Relaxed structures from a DFT study of the reaction N-H* + Hf(OtBu)4 → N-Hf(OtBu)3* + tBuOH (first ligand exchange) on β-Si3N4(0001) with 6.0 NH2 and 6.0 NH per nm²

They can include metastable forms and reference structures, such as a clean host or a free molecule. Learned potentials proposed many of the starting structures, and made any amorphous part.

A slab (C12H71HfN69O3Si45), relaxed in r2SCAN+rVV10 with the first 60 atoms held:
201
Lattice="13.1581 0 0 -6.5791 11.3953 0 0 0 30" pbc="T T F"
H 10.907 0.976 6
H 6.859 1.361 6
H 1.971 1.461 6
H 4.328 4.775 6
H 0.28 5.159 6
H 8.55 5.26 6
H -2.251 8.573 6
H 6.859 8.958 6
H 1.971 9.058 6
H 4.546 1.866 6.36
H -0.657 2.727 6.36
H 9.269 3.005 6.359
H -2.033 5.664 6.36
H 5.922 6.525 6.36
H 2.689 6.803 6.359
H 4.546 9.463 6.36
H -0.657 10.323 6.36
H -3.89 10.602 6.359
N 8.772 0 7.197
Si 10.487 0.212 7.197
Si 7.731 1.379 7.197
Si 1.52 2.207 7.197
N -0.203 2.392 7.197
N 4.609 2.426 7.197
N 8.752 2.779 7.197
N 2.193 3.798 7.197
Si 3.908 4.011 7.197
Si 1.152 5.177 7.197
Si 8.099 6.006 7.197
N -1.97 6.225 7.197
N 6.376 6.191 7.197
N 2.173 6.577 7.197
N -4.386 7.597 7.197
Si -2.672 7.809 7.197
Si 7.731 8.975 7.197
Si 1.52 9.804 7.197
N -0.203 9.989 7.197
N 4.609 10.023 7.197
N -4.406 10.375 7.197
N 4.386 0 8.649
N 10.985 1.02 8.649
N 1.97 1.372 8.649
N 6.783 1.406 8.649
Si 5.059 1.591 8.649
Si -1.152 2.42 8.649
Si 9.251 3.586 8.649
N -2.193 3.799 8.649
N 4.406 4.818 8.649
N 0.203 5.205 8.649
N 8.549 5.171 8.649
Si -1.52 5.389 8.649
Si 5.427 6.218 8.649
Si 2.672 7.384 8.649
N 4.386 7.597 8.649
N -2.173 8.617 8.649
N 1.97 8.969 8.649
N 6.782 9.003 8.649
Si 5.059 9.188 8.649
Si -1.152 10.017 8.649
Si -3.908 11.183 8.649
Si 10.491 0.2 10.098
Si 7.738 1.391 10.104
Si 1.506 2.208 10.102
N -0.218 2.393 10.092
N 4.618 2.412 10.095
N 8.759 2.793 10.094
N 2.193 3.799 10.135
Si 3.915 3.998 10.101
Si 1.159 5.19 10.101
Si 8.085 6.006 10.102
N -1.962 6.213 10.093
N 6.36 6.19 10.095
N 2.182 6.591 10.096
N 8.771 7.597 10.13
Si -2.666 7.798 10.101
Si 7.737 8.988 10.103
Si 1.505 9.803 10.106
N -0.22 9.987 10.095
N 4.615 10.009 10.094
N -4.4 10.389 10.095
N 2.192 11.394 10.133
N 10.988 1.006 11.546
N 1.953 1.376 11.557
N 6.797 1.421 11.558
Si 5.079 1.583 11.556
Si -1.165 2.411 11.551
Si 9.245 3.601 11.558
N -2.194 3.8 11.646
N 4.411 4.801 11.556
N 0.216 5.225 11.555
N 8.53 5.175 11.558
Si -1.506 5.387 11.555
Si 5.416 6.207 11.556
Si 2.666 7.401 11.558
N -2.172 8.601 11.555
N 1.948 8.971 11.562
N 6.792 9.018 11.558
Si 5.071 9.185 11.556
Si -1.162 10.004 11.558
Si -3.912 11.198 11.556
N -2.193 11.393 11.65
N 4.385 7.597 11.653
N -0.153 2.432 12.928
N 4.555 2.448 12.933
N 8.752 2.726 12.938
N 6.421 6.221 12.938
N -2.024 6.253 12.935
N 2.188 6.513 12.946
N -0.159 10.012 12.94
N 4.553 10.056 12.932
N -4.41 10.324 12.94
Si 10.472 0.24 13.011
Si 7.719 1.368 13.033
Si 1.538 2.209 13.019
Si 3.898 4.019 13.015
Si 1.141 5.157 13.019
Si 8.116 6.007 13.021
Si -2.687 7.825 13.015
Si 7.717 8.962 13.022
Si 1.537 9.803 13.037
N 8.767 0.002 13.199
N 2.194 3.799 13.19
N 8.766 7.6 13.187
H 4.15 1.814 13.62
H 9.505 2.675 13.625
H -0.493 3.116 13.605
H -2.437 5.619 13.618
H 2.971 6.419 13.594
H 6.081 6.9 13.619
H 4.164 9.425 13.63
H -3.654 10.282 13.623
H -0.508 10.68 13.626
H 1.87 7.972 14.348
N 10.926 1.157 14.394
N 6.716 1.31 14.423
N 2.088 1.377 14.433
N 4.355 4.918 14.425
N 0.122 5.083 14.411
N 8.676 5.175 14.429
N -2.247 8.723 14.428
N 6.715 8.898 14.434
H 11.911 1.377 14.456
H 5.342 5.111 14.532
H -0.54 5.833 14.549
N 2.022 8.977 14.467
H 1.77 0.428 14.57
H 6.033 2.033 14.581
H 8.371 4.221 14.564
H -1.266 8.908 14.583
H 6.068 9.661 14.581
H 10.597 0.713 15.245
H 7.06 0.892 15.275
H 2.023 1.916 15.286
H 3.961 4.552 15.281
H 0.592 4.841 15.27
H 8.617 5.709 15.285
H -2.703 8.402 15.271
H 7.219 8.681 15.284
H -2.045 10.885 15.986
H 2.285 5.741 16.24
H 4.444 6.977 16.406
Hf 2.068 9.628 16.401
H 12.565 0.463 16.504
H 5.077 1.005 16.717
O 3.558 10.826 16.782
H 10.607 2.064 16.911
O 0.406 10.511 16.868
C -1.826 11.38 16.933
H -1.469 8.664 17.164
C 2.218 5.681 17.328
H 6.076 10.345 17.416
H 3.834 0.035 17.522
C 12.355 -0.001 17.469
C 4.384 6.93 17.496
O 2.275 8.051 17.46
H 1.164 5.678 17.615
H 2.674 4.745 17.662
C -0.742 10.627 17.7
C 10.869 0.1 17.805
H 4.924 6.041 17.834
C 10.413 1.557 17.857
C 2.924 6.885 17.941
H 4.878 7.811 17.911
H 9.339 1.599 18.056
C -1.215 9.222 18.067
H -0.199 0.496 18.232
H -0.42 8.683 18.588
H 6.634 0.98 18.683
H 10.933 2.095 18.653
H -2.094 9.259 18.714
C 6.236 0.001 18.956
H 4.31 9.763 19.097
C 4.007 10.81 19.139
H 2.939 10.852 19.367
C 2.807 6.868 19.461
H 0.424 10.848 19.508
H 5.377 0.147 19.615
H 1.756 6.876 19.755
H 3.278 5.974 19.875
H 3.293 7.746 19.889
H 4.549 11.297 19.953

A slab (C12H71HfN69O3Si45), relaxed in r2SCAN+rVV10 with the first 60 atoms held:
201
Lattice="13.1581 0 0 -6.5791 11.3953 0 0 0 30" pbc="T T F"
H 10.907 0.976 6
H 6.859 1.361 6
H 1.971 1.461 6
H 4.328 4.775 6
H 0.28 5.159 6
H 8.55 5.26 6
H -2.251 8.573 6
H 6.859 8.958 6
H 1.971 9.058 6
H 4.546 1.866 6.36
H -0.657 2.727 6.36
H 9.268 3.005 6.359
H -2.033 5.664 6.36
H 5.922 6.525 6.36
H 2.69 6.803 6.359
H 4.546 9.463 6.36
H -0.657 10.323 6.36
H -3.89 10.602 6.359
N 8.772 0 7.197
Si 10.487 0.212 7.197
Si 7.731 1.378 7.197
Si 1.52 2.207 7.197
N -0.203 2.392 7.197
N 4.609 2.426 7.197
N 8.752 2.779 7.197
N 2.193 3.798 7.197
Si 3.908 4.011 7.197
Si 1.152 5.177 7.197
Si 8.099 6.006 7.197
N -1.97 6.225 7.197
N 6.376 6.19 7.197
N 2.173 6.577 7.197
N -4.386 7.597 7.197
Si -2.672 7.809 7.197
Si 7.731 8.975 7.197
Si 1.52 9.804 7.197
N -0.203 9.989 7.197
N 4.609 10.023 7.197
N -4.406 10.375 7.197
N 4.386 0 8.649
N 10.985 1.02 8.649
N 1.97 1.372 8.649
N 6.782 1.406 8.649
Si 5.059 1.591 8.649
Si -1.152 2.42 8.649
Si 9.251 3.586 8.649
N -2.193 3.798 8.649
N 4.406 4.818 8.649
N 0.203 5.205 8.649
N 8.549 5.171 8.649
Si -1.52 5.39 8.649
Si 5.427 6.218 8.649
Si 2.672 7.384 8.649
N 4.386 7.597 8.649
N -2.173 8.617 8.649
N 1.97 8.969 8.649
N 6.782 9.003 8.649
Si 5.059 9.188 8.649
Si -1.152 10.017 8.649
Si -3.908 11.183 8.649
Si 10.489 0.195 10.094
Si 7.74 1.388 10.098
Si 1.51 2.212 10.098
N -0.216 2.389 10.089
N 4.612 2.412 10.097
N 8.755 2.795 10.095
N 2.193 3.8 10.121
Si 3.912 4.002 10.097
Si 1.156 5.19 10.108
Si 8.087 6.013 10.1
N -1.96 6.212 10.099
N 6.363 6.201 10.092
N 2.178 6.592 10.1
N -4.385 7.602 10.129
Si -2.663 7.798 10.105
Si 7.737 8.99 10.105
Si 1.505 9.802 10.102
N -0.22 9.987 10.096
N 4.617 10.008 10.096
N -4.398 10.393 10.102
N 2.191 11.392 10.121
N 10.974 1.008 11.538
N 6.796 1.406 11.549
Si -1.177 2.406 11.535
N 4.418 4.811 11.536
N 1.966 1.384 11.559
Si 5.079 1.583 11.55
Si 9.24 3.61 11.555
N 10.96 3.801 11.649
N 0.216 5.207 11.563
N 8.536 5.187 11.556
Si -1.499 5.388 11.565
Si 5.419 6.217 11.553
Si 2.655 7.395 11.571
N -2.169 8.601 11.561
N 1.952 8.975 11.557
N 6.797 9.023 11.563
Si 5.074 9.187 11.563
Si -1.16 10.002 11.559
Si -3.912 11.2 11.566
N 4.378 7.6 11.662
N -2.191 11.393 11.659
N -0.172 2.388 12.91
N 4.597 2.474 12.928
N 8.734 2.742 12.937
N 6.43 6.232 12.931
N -0.154 10.009 12.942
N 4.573 10.067 12.941
Si 10.475 0.239 13.005
Si 7.724 1.367 13.009
Si 1.519 2.245 12.988
Si 3.921 4.045 13.003
Si 8.123 6.024 13.018
N -1.997 6.255 12.955
N 2.133 6.536 12.963
Si -2.67 7.828 13.03
Si 7.724 8.978 13.032
Si 1.543 9.808 13.019
N -4.424 10.363 12.967
N 2.224 3.804 13.115
Si 1.13 5.146 13.05
N 8.768 0.006 13.165
N -4.378 7.615 13.184
H 9.496 2.686 13.613
H -0.536 3.045 13.597
H -2.42 5.626 13.638
H 2.895 6.479 13.641
H 6.086 6.907 13.614
H 4.148 9.441 13.626
H -0.521 10.649 13.643
H 4.539 1.884 13.747
H -3.681 10.323 13.663
N 10.853 1.161 14.409
N 6.743 1.316 14.445
N 4.333 4.955 14.395
N 8.688 5.196 14.429
N -2.234 8.731 14.443
N 6.723 8.89 14.438
N 2.13 8.998 14.424
N 0.275 4.889 14.512
H 5.304 5.192 14.534
N 1.745 1.667 14.632
H 8.386 4.242 14.564
H 1.848 8.041 14.572
H -1.246 8.873 14.598
H 6.052 9.631 14.583
H 11.798 1.366 14.698
H 6.282 2.177 14.704
H -0.493 5.527 14.688
H 1.286 0.788 14.847
H 2.695 1.621 14.984
H 10.291 0.898 15.205
H 7.246 0.954 15.246
H 3.884 4.614 15.24
H 8.628 5.729 15.285
H -2.677 8.385 15.284
H 7.216 8.669 15.292
H 2.093 9.531 15.281
H 0.434 7.229 16.031
Hf 0.941 3.665 16.101
H 5.502 3.431 16.391
O 2.853 3.583 16.592
H -1.793 6.197 16.569
H 4.971 11.349 16.641
O -0.222 2.216 16.727
H 10.308 2.296 16.677
H 4.825 1.885 16.938
C 0.68 7.307 17.091
C 5.051 2.911 17.239
H 4.483 5.61 17.155
H 1.76 7.185 17.202
O 0.363 4.957 17.418
H 0.402 8.305 17.441
C 11.98 0.217 17.608
C -1.567 6.357 17.627
C 10.74 2.42 17.67
C 3.772 3.626 17.675
H 6.393 11.159 17.67
C 12.101 1.733 17.767
H 10.863 3.49 17.843
C -0.063 6.225 17.872
H -1.919 7.352 17.912
C 4.065 5.085 18.017
H 5.78 2.881 18.051
H -2.116 5.619 18.213
H 3.14 5.585 18.306
H 10.045 2.025 18.415
H 4.777 11.184 18.396
H 2.918 1.885 18.622
H 4.774 5.158 18.845
C 3.158 2.919 18.878
C -0.426 2.05 19.122
H 0.537 1.546 19.217
H -0.268 3.125 19.215
H 2.239 3.425 19.179
C 0.238 6.329 19.364
H 1.309 6.225 19.544
H 3.846 2.915 19.727
H -0.088 7.292 19.763
H 12.086 1.716 19.937
H -0.28 5.536 19.907

A slab (C12H71HfN69O3Si45), relaxed in r2SCAN+rVV10 with the first 60 atoms held:
201
Lattice="13.1581 0 0 -6.5791 11.3953 0 0 0 30" pbc="T T F"
H 10.907 0.976 6
H 6.859 1.361 6
H 1.971 1.461 6
H 4.328 4.775 6
H 0.28 5.159 6
H 8.55 5.26 6
H -2.251 8.573 6
H 6.859 8.958 6
H 1.971 9.058 6
H 4.546 1.866 6.36
H -0.657 2.727 6.36
H 9.269 3.005 6.359
H -2.033 5.664 6.36
H 5.922 6.525 6.36
H 2.689 6.803 6.359
H 4.546 9.463 6.36
H -0.657 10.323 6.36
H -3.89 10.602 6.359
N 8.772 0 7.197
Si 10.487 0.212 7.197
Si 7.731 1.379 7.197
Si 1.52 2.207 7.197
N -0.203 2.392 7.197
N 4.609 2.426 7.197
N 8.752 2.779 7.197
N 2.193 3.798 7.197
Si 3.908 4.011 7.197
Si 1.152 5.177 7.197
Si 8.099 6.006 7.197
N -1.97 6.225 7.197
N 6.376 6.191 7.197
N 2.173 6.577 7.197
N -4.386 7.597 7.197
Si -2.672 7.809 7.197
Si 7.731 8.975 7.197
Si 1.52 9.804 7.197
N -0.203 9.989 7.197
N 4.609 10.023 7.197
N -4.406 10.375 7.197
N 4.386 0 8.649
N 10.985 1.02 8.649
N 1.97 1.372 8.649
N 6.783 1.406 8.649
Si 5.059 1.591 8.649
Si -1.152 2.42 8.649
Si 9.251 3.586 8.649
N -2.193 3.799 8.649
N 4.406 4.818 8.649
N 0.203 5.205 8.649
N 8.549 5.171 8.649
Si -1.52 5.389 8.649
Si 5.427 6.218 8.649
Si 2.672 7.384 8.649
N 4.386 7.597 8.649
N -2.173 8.617 8.649
N 1.97 8.969 8.649
N 6.782 9.003 8.649
Si 5.059 9.188 8.649
Si -1.152 10.017 8.649
Si -3.908 11.183 8.649
Si 10.492 0.2 10.101
Si 7.739 1.39 10.101
Si 1.506 2.208 10.102
N -0.218 2.392 10.093
N 4.617 2.413 10.093
N 8.761 2.791 10.093
N 2.192 3.799 10.132
Si 3.914 3.998 10.101
Si 1.159 5.191 10.102
Si 8.085 6.006 10.102
N -1.961 6.212 10.094
N 6.36 6.19 10.094
N 2.181 6.593 10.097
N -4.387 7.597 10.132
Si -2.665 7.797 10.101
Si 7.737 8.987 10.101
Si 1.506 9.802 10.107
N -0.219 9.987 10.094
N 4.616 10.009 10.095
N -4.4 10.389 10.094
N 2.193 11.394 10.134
N 4.384 -0.001 11.645
N 10.989 1.003 11.553
N 1.951 1.376 11.557
N 6.797 1.421 11.552
Si 5.078 1.584 11.553
Si -1.164 2.409 11.552
Si 9.247 3.6 11.556
N -2.192 3.799 11.646
N 4.41 4.802 11.555
N 0.218 5.226 11.558
N 8.531 5.173 11.556
Si -1.504 5.386 11.556
Si 5.416 6.207 11.555
Si 2.665 7.403 11.561
N -2.169 8.599 11.556
N 1.946 8.973 11.568
N 6.792 9.016 11.555
Si 5.072 9.184 11.557
Si -1.165 10.006 11.554
Si -3.913 11.198 11.556
N 4.385 7.597 11.653
N -0.153 2.433 12.93
N 4.553 2.449 12.929
N 8.757 2.723 12.936
N -2.021 6.248 12.937
N 6.421 6.219 12.937
N 2.185 6.519 12.95
N -0.164 10.026 12.935
N 4.555 10.052 12.937
N -4.408 10.321 12.939
Si 10.474 0.235 13.02
Si 7.719 1.367 13.023
Si 1.538 2.21 13.019
Si 3.899 4.021 13.015
Si 1.144 5.159 13.021
Si 8.116 6.005 13.019
Si -2.683 7.822 13.017
Si 7.721 8.958 13.016
Si 1.528 9.806 13.042
N 8.769 0.001 13.203
N 2.195 3.8 13.191
N 8.77 7.595 13.183
H 4.152 1.816 13.619
H 9.508 2.67 13.624
H -0.491 3.119 13.605
H -2.447 5.615 13.615
H 2.964 6.435 13.605
H 6.084 6.9 13.616
H 4.185 9.421 13.642
H -3.649 10.271 13.619
H -0.508 10.707 13.612
N 10.934 1.146 14.412
N 6.705 1.308 14.404
N 2.087 1.374 14.432
N 4.356 4.918 14.424
N 0.131 5.083 14.418
N 8.673 5.171 14.427
H 1.809 7.983 14.386
N -2.241 8.722 14.424
N 6.72 8.877 14.425
H 11.919 1.373 14.459
H 5.339 5.122 14.535
N 1.974 8.988 14.49
H 1.778 0.419 14.551
H 6.05 2.058 14.562
H 8.375 4.213 14.552
H -0.55 5.816 14.55
H -1.264 8.945 14.553
H 6.072 9.632 14.599
H 10.637 0.686 15.266
H 7.099 0.929 15.255
H 1.991 1.901 15.289
H 3.951 4.571 15.282
H 0.594 4.831 15.278
H 8.599 5.696 15.287
H -2.668 8.397 15.28
H 7.228 8.634 15.264
H 4.872 0.09 16.088
H 12.848 0.049 16.383
H 2.378 5.84 16.36
Hf 2.116 9.668 16.411
O 3.849 10.503 16.75
H -0.018 6.496 16.892
O 0.743 10.958 16.882
H 6.308 2.034 16.981
H -1.719 9.955 16.973
C -1.637 11.039 17.082
H 11.059 1.682 17.177
H 6.398 9.856 17.153
C 6.133 10.902 17.32
C 2.626 5.881 17.423
H 3.666 6.202 17.513
O 1.898 8.14 17.522
H -2.476 11.391 17.687
C -0.307 11.393 17.739
C 4.685 11.003 17.787
C 6.398 1.508 17.932
H 2.531 4.88 17.853
C 0.245 6.481 17.952
C 10.887 1.063 18.06
C 1.708 6.875 18.128
H -6.346 11.318 18.067
H 9.829 1.13 18.324
H 0.057 5.48 18.346
H 7.368 1.753 18.369
H -0.404 7.185 18.477
H 5.614 1.872 18.601
H 4.693 9.11 18.827
H 11.478 1.467 18.885
H -0.202 9.599 18.935
C 4.472 10.157 19.041
C -0.165 10.68 19.08
H 3.433 10.224 19.376
H 0.792 10.932 19.546
C 2.064 6.997 19.606
H 3.107 7.295 19.721
H -0.967 10.968 19.763
H 5.118 10.491 19.856
H 1.917 6.044 20.12
H 1.434 7.75 20.083
